Relaxed point defects in YTa7O19 (P-6c2)

Each is one defect in a periodic cell, named by the atoms that it adds and removes. Nearby atoms may have rearranged, and its site needn't be the most stable one. Unless it was free, the lattice is the bulk crystal's, which may come from another functional.

One interstitial P atom (O114PTa42Y6, charge -3), loosely relaxed in r2SCAN:
163
Lattice="9.3167 5.379 0 0 10.758 0 0 0 19.904" pbc="T T T"
Ta 3.092 8.934 0.008
Ta 9.264 8.981 0.03
Y 3.162 5.24 0.051
Ta 6.188 14.196 0.092
P 4.097 12.814 0.559
O 1.523 3.904 1.147
O 5.24 4.967 1.086
O 2.502 7.387 1.084
O 8.697 7.399 1.114
O 4.719 9.224 1.116
O 2.044 10.211 1.109
O 7.937 14.733 1.118
O 8.225 10.237 1.16
O 6.641 12.612 1.269
O 3.109 5.352 2.507
O 0.013 0.055 2.674
Ta 5.255 12.549 2.732
O 6.238 10.75 2.774
O 6.849 8.35 3.012
O 0.854 8.57 3.007
O 1.669 1.816 3.066
Ta 1.96 3.739 3.115
Ta 5.073 5.14 3.072
O 0.867 5.78 3.064
O 6.965 5.772 3.127
O 4.548 7.132 3.071
Ta 2.327 7.155 3.086
Ta 8.365 7.174 3.103
Ta 5.067 9.128 3.097
Ta 1.991 10.592 3.106
Ta 8.252 10.709 3.124
O 3.872 11.114 3.105
Ta 8.241 14.505 3.085
O 3.904 3.289 3.225
O 6.246 14.252 3.177
O 9.256 8.954 3.323
O 3.109 8.946 3.381
O 8.088 12.58 3.352
O 5.392 12.381 4.888
O 2.002 4.086 5.008
O 4.804 5.183 4.995
O 2.439 6.913 4.997
O 8.662 6.97 4.998
O 5.181 9.37 5.006
O 7.873 10.433 4.996
O 1.654 10.533 5.004
O 8.272 14.883 4.983
O 6.2 3.601 6.669
O 3.076 8.954 6.669
O 9.309 8.955 6.716
Ta 5.368 12.541 6.685
Ta 8.181 10.607 6.848
O 7.714 12.556 6.808
Ta 8.178 14.519 6.831
O 1.592 1.797 6.93
O 3.878 3.145 6.896
Ta 1.996 3.721 6.865
Ta 5.06 5.236 6.853
O 6.962 5.834 6.935
O 0.724 5.862 6.936
Ta 2.204 7.171 6.859
O 4.647 7.175 6.941
Ta 8.418 7.173 6.863
O 0.729 8.489 6.913
Ta 5.064 9.117 6.862
Ta 1.991 10.628 6.861
O 3.877 11.19 6.919
O 6.955 8.492 6.953
O 6.197 10.764 7.333
O 3.075 5.383 7.366
O 9.305 5.391 7.354
O 5.605 12.793 8.843
O 7.845 14.603 8.842
O 1.631 3.856 8.862
O 5.141 4.903 8.869
O 2.486 7.41 8.86
O 8.707 7.401 8.867
O 4.727 9.238 8.865
O 2.028 10.251 8.858
O 8.235 10.271 8.857
Ta 6.175 3.564 9.903
Ta 3.083 8.965 9.949
Ta 9.293 8.968 9.945
Y 6.174 10.795 9.909
Y 3.096 5.377 9.961
Y 9.273 5.369 9.961
O 4.549 3.841 11.044
O 4.131 10.265 11.05
O 6.785 12.781 11.05
O 0.564 2.041 11.061
O 7.259 4.847 11.057
O 1.028 4.875 11.051
O 3.677 7.413 11.051
O 1.438 9.229 11.056
O 7.656 9.234 11.052
O 3.089 5.38 12.522
O 9.303 5.38 12.549
O 6.191 10.756 12.545
O 2.301 3.141 12.986
Ta 4.207 3.73 13.041
Ta 1.111 5.224 13.046
O 5.429 5.84 12.984
O 1.532 7.173 12.993
Ta 3.953 7.163 13.048
O 7.74 7.172 12.98
O 5.425 8.493 12.983
Ta 1.107 9.11 13.047
Ta 7.304 9.1 13.034
Ta 4.208 10.621 13.036
O 2.319 11.23 12.988
O 8.548 11.231 12.971
Ta 7.073 12.545 13.019
O 4.608 12.553 12.977
O 8.538 13.883 12.996
Ta 0.837 1.794 13.054
Ta 7.319 5.219 13.058
O 6.198 3.577 13.246
O 3.095 8.971 13.228
O 9.293 8.971 13.251
O 0.622 1.565 14.927
O 4.111 4.07 14.889
O 1.42 5.15 14.913
O 7.666 5.164 14.911
O 3.702 6.941 14.906
O 1.036 9.448 14.912
O 7.23 9.432 14.908
O 4.53 10.517 14.905
O 6.798 12.282 14.878
O 6.213 3.602 16.479
O 3.086 8.956 16.542
O 9.309 8.969 16.56
Ta 0.86 1.803 16.827
Ta 4.24 3.729 16.804
Ta 1.115 5.219 16.814
Ta 7.308 5.241 16.842
O 5.461 5.901 16.782
Ta 3.966 7.177 16.81
O 5.431 8.523 16.824
Ta 1.103 9.095 16.802
Ta 7.325 9.124 16.804
Ta 4.208 10.603 16.797
O 8.528 11.206 16.818
O 4.637 12.554 16.831
Ta 7.068 12.562 16.76
O 8.55 13.87 16.778
O 2.321 3.13 16.852
O 1.505 7.166 16.859
O 7.752 7.189 16.862
O 2.341 11.235 16.853
O 3.095 5.382 17.202
O 0.002 10.758 17.281
O 6.192 10.776 17.27
O 4.675 4.037 18.654
O 7.27 4.831 18.748
O 4.139 10.122 18.719
O 6.828 12.839 18.686
O 0.538 2.05 18.787
O 1.044 4.845 18.78
O 3.675 7.368 18.77
O 1.454 9.219 18.776
O 7.667 9.268 18.776
Y 6.146 10.866 19.847
Y 9.299 5.376 19.877

One interstitial P atom (O114PTa42Y6, charge -1), loosely relaxed in r2SCAN:
163
Lattice="9.3167 5.379 0 0 10.758 0 0 0 19.904" pbc="T T T"
Y 0.001 0.018 0.018
Ta 3.109 8.994 0.017
Ta 6.251 14.34 0.013
P 2.368 2.925 0.689
O 5.203 4.873 1.116
O 2.56 7.43 1.123
O 8.659 7.401 1.102
O 4.767 9.243 1.125
O 8.163 10.245 1.106
O 2.079 10.279 1.112
O 5.617 12.791 1.124
O 7.891 14.599 1.088
O 1.434 4.379 1.157
O 0.022 10.745 2.539
O 3.126 5.372 2.66
O 6.196 10.747 2.699
O 4.691 7.118 3.047
O 3.777 11.354 3.03
O 7.87 12.573 3.005
Ta 1.972 3.754 3.072
Ta 5.107 5.155 3.128
O 7.045 5.749 3.081
Ta 8.517 7.141 3.126
Ta 2.292 7.188 3.117
O 6.985 8.398 3.072
O 0.831 8.551 3.066
Ta 5.17 9.021 3.097
Ta 1.979 10.602 3.132
Ta 8.222 10.676 3.082
Ta 5.299 12.548 3.122
Ta 8.221 14.519 3.102
O 3.954 3.209 3.237
O 0.799 5.877 3.152
O 9.31 8.987 3.225
O 1.429 1.753 3.261
O 3.169 8.981 3.316
O 6.26 14.295 3.314
O 2.098 3.979 4.994
O 4.829 5.167 5.016
O 8.648 6.933 5.011
O 2.533 6.95 4.999
O 5.185 9.406 4.979
O 1.668 10.458 5.015
O 7.899 10.5 4.966
O 5.614 12.291 4.993
O 8.317 14.792 4.991
O 0.017 3.564 6.67
O 3.115 8.947 6.695
O 6.232 14.336 6.664
Ta 2.009 3.723 6.847
Ta 8.207 10.585 6.847
O 1.576 1.776 6.925
O 3.888 3.089 6.937
Ta 5.124 5.245 6.89
O 0.79 5.806 6.897
Ta 2.253 7.15 6.87
O 4.694 7.172 6.937
Ta 8.465 7.16 6.889
O 0.773 8.458 6.938
O 6.998 8.506 6.927
Ta 5.101 9.115 6.855
Ta 2.004 10.609 6.876
O 3.897 11.193 6.904
Ta 5.363 12.545 6.858
O 7.793 12.528 6.902
Ta 8.22 14.461 6.871
O 6.994 5.84 6.958
O 3.125 5.362 7.364
O 0.012 10.734 7.36
O 6.224 10.746 7.361
O 8.285 10.247 8.846
O 1.657 3.835 8.862
O 5.173 4.864 8.87
O 2.528 7.385 8.86
O 8.733 7.391 8.869
O 4.762 9.223 8.857
O 2.063 10.246 8.863
O 5.644 12.771 8.852
O 7.867 14.587 8.856
Ta 0.02 3.58 9.95
Ta 3.118 8.95 9.949
Y 6.224 10.741 9.945
Y 3.109 5.355 9.962
Y 0.01 10.743 9.969
Ta 6.223 14.323 9.959
O 7.679 9.225 11.047
O 0.598 2.021 11.054
O 4.574 3.826 11.055
O 1.059 4.86 11.058
O 7.272 4.854 11.053
O 3.704 7.396 11.055
O 1.474 9.21 11.055
O 4.164 10.238 11.055
O 6.809 12.77 11.058
O 3.112 5.363 12.538
O 0.006 10.741 12.534
O 6.215 10.745 12.544
Ta 0.872 1.775 13.043
O 2.338 3.114 12.999
Ta 4.227 3.712 13.043
Ta 7.339 5.213 13.047
O 5.449 5.829 12.99
O 1.549 7.158 12.984
Ta 3.975 7.154 13.037
O 7.748 7.155 12.977
O 5.44 8.489 12.983
Ta 1.123 9.088 13.044
Ta 7.33 9.086 13.03
Ta 4.231 10.597 13.041
O 2.348 11.209 12.984
O 8.562 11.217 12.991
O 4.645 12.537 12.992
Ta 7.085 12.53 13.046
O 8.55 13.869 12.994
Ta 1.128 5.215 13.056
O 3.114 8.954 13.25
O 6.217 14.328 13.241
O 0 3.573 13.251
O 0.62 1.518 14.897
O 4.148 4.057 14.915
O 1.468 5.126 14.913
O 7.661 5.121 14.909
O 3.714 6.93 14.913
O 1.041 9.395 14.92
O 7.213 9.444 14.896
O 4.541 10.532 14.923
O 6.83 12.295 14.917
O 9.296 8.928 16.509
O 6.242 14.349 16.547
O 3.075 8.981 16.588
Ta 0.886 1.782 16.787
Ta 4.248 3.745 16.801
Ta 1.104 5.183 16.809
Ta 7.304 5.264 16.792
O 5.399 5.831 16.823
O 1.566 7.135 16.845
Ta 3.927 7.18 16.794
O 7.634 7.176 16.775
O 5.393 8.537 16.823
Ta 1.085 9.062 16.806
Ta 7.313 9.108 16.775
Ta 4.224 10.604 16.802
O 8.524 11.171 16.812
Ta 7.061 12.535 16.801
O 2.332 3.154 16.856
O 2.384 11.277 16.876
O 4.677 12.563 16.86
O 8.571 13.784 16.871
O 9.306 16.109 17.158
O 3.097 5.374 17.343
O 6.201 10.755 17.316
O 0.343 1.947 18.647
O 4.723 3.927 18.723
O 0.958 4.83 18.73
O 7.315 4.87 18.766
O 3.708 7.461 18.78
O 7.644 9.203 18.768
O 1.463 9.251 18.789
O 4.154 10.266 18.806
O 6.811 12.782 18.8
Y 3.19 5.425 19.843
Ta 9.257 8.927 19.895
Y 6.205 10.765 19.881

One interstitial P atom (O114PTa42Y6, charge +1), loosely relaxed in r2SCAN:
163
Lattice="9.3167 5.379 0 0 10.758 0 0 0 19.904" pbc="T T T"
Ta 9.29 8.977 -0.002
P 3.329 11.617 0.933
O 5.134 4.833 1.138
O 8.717 7.411 1.109
O 2.554 7.452 1.112
O 4.893 9.047 1.119
O 8.201 10.25 1.128
O 2.071 10.419 1.071
O 5.64 12.797 1.133
O 7.83 14.606 1.112
O 1.593 3.887 1.15
O 3.044 5.363 2.648
O 9.307 5.384 2.573
O 3.76 11.348 2.589
O 6.193 10.734 2.689
O 0.695 6.043 3.017
O 1.503 1.742 3.135
O 3.902 3.118 3.091
Ta 2.008 3.645 3.094
Ta 5.038 5.195 3.115
O 7.009 5.753 3.058
O 4.617 7.115 3.085
Ta 2.273 7.207 3.087
Ta 8.493 7.171 3.12
O 6.956 8.347 3.108
O 0.818 8.643 3.064
Ta 5.181 8.998 3.094
Ta 8.249 10.704 3.084
Ta 5.445 12.569 3.14
O 7.685 12.616 3.056
Ta 8.138 14.581 3.109
Ta 1.86 10.511 3.235
O 3.15 9.028 3.253
O 9.31 9.006 3.274
O 6.193 3.591 3.416
O 2.037 4.069 4.951
O 4.726 5.148 4.99
O 8.704 6.92 4.988
O 2.462 7.007 4.97
O 5.122 9.431 4.963
O 7.881 10.533 4.951
O 5.434 12.228 4.976
O 8.33 14.822 4.983
O 1.712 10.549 5.053
O 9.304 8.956 6.634
O 6.211 14.34 6.58
O 3.081 8.988 6.687
Ta 1.973 3.77 6.845
Ta 8.183 10.604 6.843
O 1.574 1.821 6.933
O 3.875 3.15 6.909
Ta 5.086 5.234 6.865
O 0.766 5.819 6.879
O 6.977 5.831 6.906
Ta 2.222 7.184 6.866
O 4.665 7.175 6.897
Ta 8.442 7.167 6.877
O 0.727 8.451 6.949
O 6.968 8.493 6.895
Ta 5.081 9.103 6.854
O 7.735 12.545 6.887
Ta 5.354 12.575 6.898
Ta 8.2 14.489 6.875
Ta 2.022 10.67 6.99
O 3.872 11.257 6.975
O 3.094 5.395 7.347
O 6.199 10.749 7.327
O 0.005 10.758 7.358
O 1.631 3.869 8.831
O 5.156 4.856 8.835
O 2.517 7.41 8.849
O 8.727 7.411 8.848
O 4.739 9.227 8.839
O 8.263 10.249 8.83
O 5.62 12.787 8.85
O 7.832 14.612 8.837
O 2.053 10.279 8.901
Ta 0.006 3.594 9.951
Ta 6.21 3.588 9.975
Y 3.101 5.368 9.954
Y 9.313 5.381 9.999
Ta 3.122 8.931 9.984
Y 6.22 10.745 9.961
O 7.683 9.231 11.049
O 4.179 10.236 11.049
O 6.808 12.791 11.049
O 0.595 2.034 11.05
O 4.568 3.855 11.053
O 1.064 4.869 11.055
O 7.266 4.876 11.05
O 3.712 7.393 11.056
O 1.48 9.211 11.065
O 0.013 10.754 12.533
O 6.227 10.757 12.537
O 3.115 5.376 12.553
Ta 0.868 1.793 13.041
O 2.34 3.121 12.998
Ta 4.226 3.72 13.05
Ta 7.344 5.22 13.046
O 5.465 5.84 12.997
O 1.552 7.173 13.01
O 7.777 7.163 12.993
O 5.46 8.486 12.986
Ta 7.335 9.097 13.04
Ta 4.233 10.615 13.028
O 2.343 11.215 12.996
O 8.573 11.236 12.985
Ta 7.096 12.545 13.045
O 4.647 12.55 12.982
O 8.552 13.896 12.993
Ta 1.132 5.233 13.052
Ta 3.989 7.16 13.059
Ta 1.133 9.105 13.064
O 0.012 3.59 13.245
O 6.218 14.34 13.244
O 3.127 8.961 13.257
O 0.637 1.555 14.927
O 4.145 4.04 14.928
O 7.681 5.132 14.92
O 1.452 5.15 14.934
O 3.736 6.888 14.92
O 1.041 9.432 14.94
O 7.29 9.435 14.913
O 4.615 10.515 14.88
O 6.873 12.332 14.924
O 3.157 8.955 16.523
O 0.001 3.605 16.608
O 6.223 14.314 16.605
Ta 4.245 10.625 16.741
Ta 0.856 1.8 16.8
Ta 4.231 3.717 16.806
Ta 1.143 5.239 16.81
Ta 7.36 5.183 16.788
O 5.46 5.793 16.845
Ta 3.992 7.147 16.793
O 7.815 7.133 16.85
O 5.504 8.398 16.769
Ta 1.185 9.13 16.827
Ta 7.322 9.056 16.782
Ta 7.138 12.544 16.803
O 2.328 3.127 16.861
O 1.598 7.191 16.891
O 2.328 11.185 16.858
O 8.638 11.312 16.874
O 4.602 12.55 16.864
O 8.567 13.944 16.875
O 6.255 10.753 17.187
O 3.119 5.371 17.331
O 0.021 10.757 17.364
O 4.338 10.038 18.605
O 0.581 2.056 18.806
O 4.565 3.849 18.807
O 1.055 4.869 18.816
O 7.241 4.886 18.807
O 3.746 7.403 18.797
O 7.671 9.247 18.778
O 1.565 9.272 18.826
O 6.779 12.778 18.79
Y 9.242 5.421 19.811
Ta 6.203 3.582 19.888
Y 3.093 5.381 19.878
Ta 3.24 8.972 19.883
Y 6.166 10.749 19.892

One interstitial P atom (O114PTa42Y6, charge +3), loosely relaxed in r2SCAN:
163
Lattice="9.3167 5.379 0 0 10.758 0 0 0 19.904" pbc="T T T"
Ta 6.231 14.295 0.044
Y 9.3 15.853 0.01
Ta 0.487 4.931 0.682
O 8.292 7.188 0.931
O 7.976 10.727 0.963
O 2.135 4.043 1.087
O 2.615 7.311 1.108
O 4.714 9.256 1.122
O 2.035 10.155 1.124
O 5.538 12.78 1.136
O 7.858 14.502 1.14
O 5.183 4.888 1.155
O 0.647 5.919 2.533
O 0.045 3.679 2.633
O 9.31 16.132 2.57
O 6.155 10.762 2.664
O 3.128 5.416 2.927
O 1.439 1.784 3.009
O 4.853 7.231 3.031
Ta 2.117 3.658 3.13
Ta 5.147 5.35 3.137
O 7.072 5.843 3.119
Ta 2.161 7.188 3.083
Ta 8.527 7.21 3.088
O 0.696 8.484 3.083
O 7.083 8.645 3.094
Ta 5.063 9.145 3.123
Ta 1.984 10.58 3.105
Ta 8.066 10.598 3.146
O 3.852 11.174 3.083
O 3.826 2.962 3.19
Ta 5.397 12.545 3.174
O 7.657 12.552 3.186
Ta 8.146 14.542 3.166
O 6.161 3.618 3.293
O 3.086 8.899 3.309
O 1.846 4.02 4.943
O 8.702 7.14 4.927
O 4.828 5.157 5.001
O 2.286 6.916 4.952
O 5.184 9.452 4.985
O 1.632 10.52 4.961
O 8.104 10.495 4.978
O 5.584 12.287 5.031
O 8.259 14.852 5.018
O 3.096 8.953 6.59
O 6.193 14.329 6.693
O 9.295 8.976 6.76
O 1.508 1.781 6.883
O 3.803 3.07 6.872
Ta 1.957 3.737 6.879
Ta 5.118 5.264 6.883
O 6.982 5.869 6.903
Ta 2.242 7.17 6.867
O 4.644 7.183 6.905
Ta 8.46 7.183 6.891
O 0.776 8.521 6.942
O 6.967 8.503 6.921
Ta 5.085 9.122 6.877
Ta 1.959 10.587 6.867
O 3.847 11.189 6.938
O 7.82 12.547 6.925
Ta 5.281 12.554 6.909
Ta 8.187 14.473 6.905
O 0.775 5.834 6.977
Ta 8.204 10.634 6.953
O 3.108 5.362 7.301
O 9.293 5.378 7.353
O 6.206 10.769 7.353
O 2.527 7.396 8.844
O 4.728 9.234 8.845
O 2.039 10.232 8.846
O 1.649 3.83 8.852
O 5.143 4.866 8.855
O 8.703 7.402 8.858
O 8.262 10.277 8.894
O 5.598 12.777 8.866
O 7.839 14.613 8.862
Ta 0.006 3.566 9.96
Ta 6.196 3.577 9.984
Y 3.116 5.37 9.972
Ta 3.096 8.949 9.951
Y 6.186 10.758 9.987
Y 9.306 16.108 9.971
O 0.601 2.017 11.049
O 4.568 3.842 11.075
O 7.258 4.846 11.075
O 1.049 4.858 11.057
O 3.692 7.395 11.062
O 1.459 9.208 11.061
O 7.672 9.191 11.055
O 4.152 10.226 11.065
O 6.782 12.779 11.072
O 6.205 10.731 12.549
O 3.106 5.367 12.559
O 0.009 10.736 12.556
Ta 0.873 1.774 13.018
O 2.326 3.136 12.991
Ta 1.122 5.19 13.027
O 5.442 5.8 13.015
O 1.528 7.132 13.016
O 7.76 7.146 12.993
Ta 3.984 7.157 13.035
O 5.462 8.463 13.017
Ta 1.104 9.05 13.031
Ta 7.331 9.076 13.011
Ta 4.208 10.613 13.036
O 2.356 11.248 12.994
O 8.549 11.189 12.994
O 4.654 12.544 13
O 8.537 13.853 12.993
Ta 4.233 3.724 13.069
Ta 7.338 5.204 13.061
Ta 7.069 12.519 13.059
O 0 3.56 13.227
O 3.103 8.949 13.266
O 6.215 14.32 13.306
O 0.679 1.627 14.947
O 7.69 5.119 14.932
O 3.745 6.871 14.915
O 1.013 9.449 14.902
O 7.351 9.389 14.943
O 4.575 10.505 14.912
O 6.847 12.26 14.945
O 4.088 3.993 14.965
O 1.392 5.07 14.958
O 6.173 3.594 16.573
O 3.116 8.89 16.557
Ta 4.104 7.146 16.749
O 1.43 7.193 16.733
O 7.896 7.175 16.739
Ta 0.826 1.732 16.792
Ta 4.167 3.567 16.814
Ta 7.369 5.182 16.805
Ta 1.135 5.339 16.778
O 5.465 8.584 16.763
Ta 1.147 9.14 16.764
Ta 7.427 9.138 16.774
Ta 4.271 10.488 16.78
O 2.305 11.088 16.847
Ta 7.044 12.556 16.815
O 8.507 13.895 16.849
O 5.593 5.976 16.91
O 8.498 11.141 16.87
O 4.732 12.444 16.855
O 2.385 2.917 17.004
O 0.105 3.614 16.951
O 3.141 5.345 17.27
O 0.006 10.718 17.348
O 6.253 10.695 17.433
O 3.786 7.451 18.727
O 4.645 3.821 18.762
O 7.266 4.811 18.815
O 1.454 9.097 18.8
O 4.064 10.233 18.786
O 6.78 12.799 18.81
O 0.357 1.875 18.909
O 1.127 5.466 18.944
O 7.521 8.752 18.93
Y 3.481 5.477 19.702
P 8.733 8.195 19.733
Ta 3.103 8.923 19.901
Y 5.995 10.846 19.869

One interstitial P atom (O114PTa42Y6, charge +5), loosely relaxed in r2SCAN:
163
Lattice="9.3167 5.379 0 0 10.758 0 0 0 19.904" pbc="T T T"
O 8.26 10.357 1.033
O 5.17 4.855 1.123
O 2.506 7.425 1.15
O 8.747 7.492 1.132
O 4.751 9.28 1.13
O 2.088 10.269 1.14
O 5.55 12.755 1.085
O 7.877 14.405 1.084
O 1.587 3.908 1.161
O 0.033 0.03 2.507
O 3.114 5.458 2.691
O 6.175 10.767 2.695
Ta 8.151 10.442 2.892
Ta 5.246 12.59 2.927
Ta 8.123 14.66 2.892
O 3.811 3.114 3.047
O 0.686 5.822 2.965
O 4.95 7.184 3.035
O 0.659 8.546 3.038
O 7.099 8.608 3.031
O 1.475 1.821 3.097
Ta 1.974 3.795 3.113
Ta 5.089 5.282 3.088
O 7.11 5.732 3.08
Ta 2.053 7.201 3.089
Ta 8.563 7.19 3.1
Ta 5.09 9.089 3.096
Ta 2.002 10.61 3.108
O 6.181 3.588 3.217
O 3.826 11.28 3.183
O 3.111 8.927 3.298
O 7.686 12.518 3.286
O 9.315 8.999 3.514
O 2.12 4.153 4.975
O 4.839 5.127 4.975
O 8.669 6.822 4.975
O 2.331 6.995 4.975
O 5.217 9.434 4.975
O 1.566 10.453 4.976
O 8.044 11.008 4.975
O 5.929 12.436 4.975
P 7.532 12.52 4.976
O 8.109 14.013 4.975
O 9.314 8.999 6.435
O 6.181 3.589 6.733
O 3.11 8.928 6.653
O 7.685 12.519 6.666
Ta 1.973 3.796 6.838
Ta 2.003 10.612 6.844
O 3.827 11.281 6.766
O 1.475 1.823 6.853
O 3.812 3.116 6.904
Ta 5.089 5.283 6.864
O 7.11 5.733 6.87
Ta 2.053 7.202 6.863
O 4.948 7.185 6.914
Ta 8.563 7.19 6.851
O 0.658 8.544 6.914
O 7.099 8.609 6.921
Ta 5.089 9.09 6.856
O 0.688 5.82 6.985
Ta 5.247 12.591 7.024
Ta 8.151 10.443 7.059
Ta 8.123 14.66 7.06
O 3.114 5.459 7.261
O 6.175 10.767 7.256
O 0.034 0.03 7.441
O 1.587 3.908 8.79
O 5.172 4.856 8.828
O 2.506 7.425 8.801
O 8.748 7.492 8.818
O 4.75 9.281 8.821
O 2.089 10.271 8.812
O 8.262 10.359 8.918
O 5.55 12.756 8.866
O 7.877 14.406 8.868
Ta 0.044 3.563 10.038
Y 3.085 5.425 9.963
Ta 3.116 8.96 9.953
Y 0.09 10.781 10.03
Ta 6.146 3.62 10.077
Y 6.173 10.724 10.113
O 0.661 2.022 11.035
O 4.506 3.838 11.044
O 7.262 4.893 10.986
O 3.688 7.408 11.039
O 1.485 9.243 11.039
O 7.686 9.204 11.046
O 6.757 12.787 11.049
O 1.09 4.877 11.056
O 4.147 10.235 11.071
O 0 0.001 12.496
O 6.216 10.754 12.532
O 3.113 5.379 12.567
O 2.333 3.097 13.025
O 5.483 5.864 12.966
O 1.52 7.186 12.989
O 7.797 7.164 12.997
O 5.459 8.5 12.992
O 2.32 11.194 13.021
O 8.554 11.242 12.988
O 4.632 12.539 13.005
O 8.525 13.921 12.988
Ta 0.854 1.783 13.073
Ta 4.19 3.703 13.072
Ta 7.343 5.218 13.056
Ta 1.123 5.261 13.061
Ta 4.002 7.162 13.053
Ta 1.131 9.113 13.053
Ta 7.335 9.092 13.059
Ta 4.217 10.604 13.068
Ta 7.085 12.553 13.057
O 0.014 3.596 13.221
O 6.194 3.591 13.187
O 3.115 8.951 13.265
O 0.595 1.534 14.928
O 4.167 4.068 14.927
O 1.45 5.146 14.928
O 7.628 5.145 14.928
O 3.765 6.923 14.928
O 1.011 9.432 14.928
O 7.273 9.436 14.927
O 4.59 10.505 14.928
O 6.827 12.346 14.928
O 0.015 3.596 16.635
O 3.116 8.951 16.591
O 6.195 3.592 16.669
Ta 0.854 1.783 16.782
O 2.333 3.097 16.83
Ta 4.191 3.704 16.782
Ta 7.344 5.219 16.8
Ta 1.123 5.261 16.793
Ta 4.002 7.162 16.802
Ta 1.131 9.113 16.802
Ta 7.336 9.093 16.794
Ta 4.218 10.604 16.787
O 2.32 11.195 16.834
Ta 7.086 12.553 16.798
O 5.484 5.865 16.89
O 1.521 7.186 16.868
O 7.797 7.165 16.86
O 5.46 8.5 16.863
O 8.554 11.243 16.867
O 4.633 12.539 16.852
O 8.525 13.922 16.869
O 3.114 5.38 17.289
O 6.217 10.754 17.323
O 0.001 0.002 17.36
O 0.663 2.023 18.821
O 4.507 3.84 18.811
O 1.091 4.878 18.799
O 3.69 7.409 18.816
O 1.487 9.245 18.816
O 7.688 9.206 18.808
O 4.147 10.235 18.785
O 6.756 12.787 18.806
O 7.261 4.895 18.87
Y 6.174 10.724 19.741
Ta 0.044 3.563 19.817
Ta 6.146 3.62 19.779
Y 0.091 10.78 19.826
Y 3.085 5.426 19.89
Ta 3.118 8.959 19.902

One interstitial P atom (O114PTa42Y6, charge -2, atomic moments summing to 0.6 μB), loosely relaxed in r2SCAN:
163
Lattice="9.3167 5.379 0 0 10.758 0 0 0 19.904" pbc="T T T"
Y 3.147 5.35 0.023
Ta 3.092 8.953 0.009
Ta 9.3 8.97 0.023
Ta 6.183 14.264 0.059
P 4.206 12.705 0.599
O 1.606 3.852 1.115
O 5.211 4.948 1.091
O 2.503 7.402 1.088
O 8.708 7.4 1.108
O 4.729 9.232 1.119
O 2.056 10.239 1.11
O 8.242 10.235 1.142
O 7.906 14.705 1.104
O 6.454 12.618 1.22
O 3.101 5.357 2.518
O 0.005 0.049 2.647
O 6.24 10.737 2.777
Ta 5.269 12.532 2.857
O 6.849 8.34 3.006
O 0.837 8.568 3.019
O 1.669 1.812 3.055
Ta 1.957 3.743 3.121
Ta 5.057 5.143 3.096
O 0.857 5.782 3.056
O 6.962 5.756 3.107
O 4.548 7.131 3.076
Ta 2.317 7.159 3.097
Ta 8.361 7.168 3.095
Ta 5.064 9.117 3.106
Ta 1.981 10.597 3.118
Ta 8.253 10.695 3.114
Ta 8.23 14.518 3.083
O 3.89 3.274 3.228
O 3.866 11.126 3.159
O 8.029 12.575 3.23
O 6.233 14.257 3.2
O 9.261 8.946 3.298
O 3.104 8.95 3.362
O 5.424 12.371 4.918
O 2.002 4.087 5.008
O 4.798 5.173 4.999
O 2.436 6.917 4.996
O 8.658 6.967 4.985
O 5.184 9.374 5.005
O 1.637 10.527 5.004
O 7.889 10.459 4.986
O 8.264 14.854 4.979
O 6.199 3.601 6.673
O 3.075 8.955 6.66
O 9.309 8.954 6.704
Ta 5.367 12.543 6.737
O 7.712 12.553 6.831
Ta 8.178 14.511 6.84
O 1.592 1.796 6.921
O 3.876 3.14 6.907
Ta 1.995 3.721 6.868
Ta 5.064 5.239 6.869
O 6.962 5.839 6.929
O 0.725 5.858 6.936
Ta 2.202 7.172 6.866
O 4.651 7.176 6.94
Ta 8.419 7.173 6.858
O 0.726 8.483 6.918
O 6.959 8.498 6.941
Ta 5.064 9.116 6.867
Ta 1.991 10.629 6.866
Ta 8.182 10.605 6.853
O 3.878 11.191 6.925
O 9.304 5.389 7.346
O 6.197 10.76 7.342
O 3.076 5.384 7.365
O 5.606 12.792 8.846
O 7.842 14.606 8.842
O 1.63 3.854 8.859
O 5.142 4.9 8.869
O 2.488 7.411 8.858
O 8.71 7.402 8.857
O 4.727 9.236 8.864
O 2.027 10.25 8.855
O 8.238 10.267 8.855
Ta 9.295 8.967 9.942
Y 6.179 10.787 9.922
Ta 6.18 14.324 9.917
Y 3.092 5.377 9.964
Y 9.279 5.372 9.96
Ta 3.084 8.966 9.951
O 4.551 3.842 11.046
O 1.028 4.874 11.05
O 3.677 7.414 11.049
O 0.564 2.039 11.057
O 7.257 4.85 11.056
O 1.441 9.231 11.056
O 7.655 9.233 11.05
O 4.134 10.264 11.051
O 6.784 12.784 11.054
O 3.089 5.381 12.52
O 9.303 5.381 12.545
O 6.192 10.757 12.546
Ta 0.84 1.796 13.046
O 2.302 3.142 12.987
Ta 4.207 3.731 13.04
Ta 1.11 5.226 13.042
Ta 7.319 5.219 13.05
O 5.429 5.838 12.983
O 1.534 7.175 12.991
Ta 3.953 7.166 13.043
O 7.74 7.17 12.98
O 5.427 8.49 12.982
Ta 1.108 9.111 13.045
Ta 7.304 9.097 13.028
Ta 4.207 10.624 13.034
O 2.319 11.231 12.99
O 8.55 11.236 12.973
Ta 7.075 12.545 13.028
O 4.606 12.555 12.981
O 8.537 13.887 12.997
O 3.097 8.973 13.233
O 9.293 8.971 13.25
O 6.198 3.579 13.251
O 0.624 1.563 14.924
O 4.108 4.075 14.893
O 1.422 5.154 14.913
O 7.669 5.164 14.91
O 3.703 6.943 14.905
O 7.236 9.436 14.906
O 1.033 9.45 14.915
O 4.54 10.519 14.906
O 6.799 12.287 14.888
O 6.205 3.606 16.491
O 3.089 8.96 16.544
O 0.001 3.593 16.566
Ta 0.86 1.799 16.814
Ta 4.228 3.732 16.797
Ta 1.115 5.229 16.806
Ta 7.311 5.242 16.82
O 5.466 5.907 16.782
Ta 3.972 7.183 16.797
O 5.438 8.526 16.819
Ta 1.106 9.102 16.8
Ta 7.332 9.123 16.79
Ta 4.215 10.605 16.788
O 8.53 11.212 16.824
O 4.636 12.555 16.841
Ta 7.07 12.568 16.769
O 8.544 13.883 16.788
O 2.323 3.129 16.857
O 1.501 7.176 16.859
O 7.762 7.189 16.852
O 2.341 11.233 16.858
O 3.094 5.395 17.203
O 9.315 5.381 17.294
O 6.2 10.772 17.29
O 4.64 4.057 18.663
O 4.155 10.108 18.715
O 6.813 12.85 18.692
O 0.563 2.045 18.791
O 7.252 4.841 18.753
O 1.053 4.863 18.787
O 3.674 7.38 18.771
O 1.457 9.23 18.784
O 7.692 9.244 18.773
Y 6.195 10.777 19.809
Y 9.296 5.373 19.875
